Relaxed structures from a DFT study of gaseous TaCl2; name: tantalum dichloride

They can include metastable forms and fragments. An ion may have rearranged or come apart. Learned potentials proposed many of the starting structures.

The neutral form of TaCl2 (2 Cl and 1 Ta atoms, quartet), relaxed in ωB97X-D3(BJ):
3
pbc="F F F"
Ta 0 0 0
Cl 2.175 -0.134 0.725
Cl -2.175 0.134 -0.726

The cation of TaCl2 (2 Cl and 1 Ta atoms, charge +1, triplet), relaxed in ωB97X-D3(BJ):
3
pbc="F F F"
Ta -0.053 0.66 0.264
Cl 1.842 -0.431 0.484
Cl -1.789 -0.23 -0.748

The anion of TaCl2 (2 Cl and 1 Ta atoms, charge -1, triplet), relaxed in ωB97X-D3(BJ):
3
pbc="F F F"
Ta 0 0.001 0.001
Cl 2.21 -0.132 0.76
Cl -2.21 0.131 -0.761
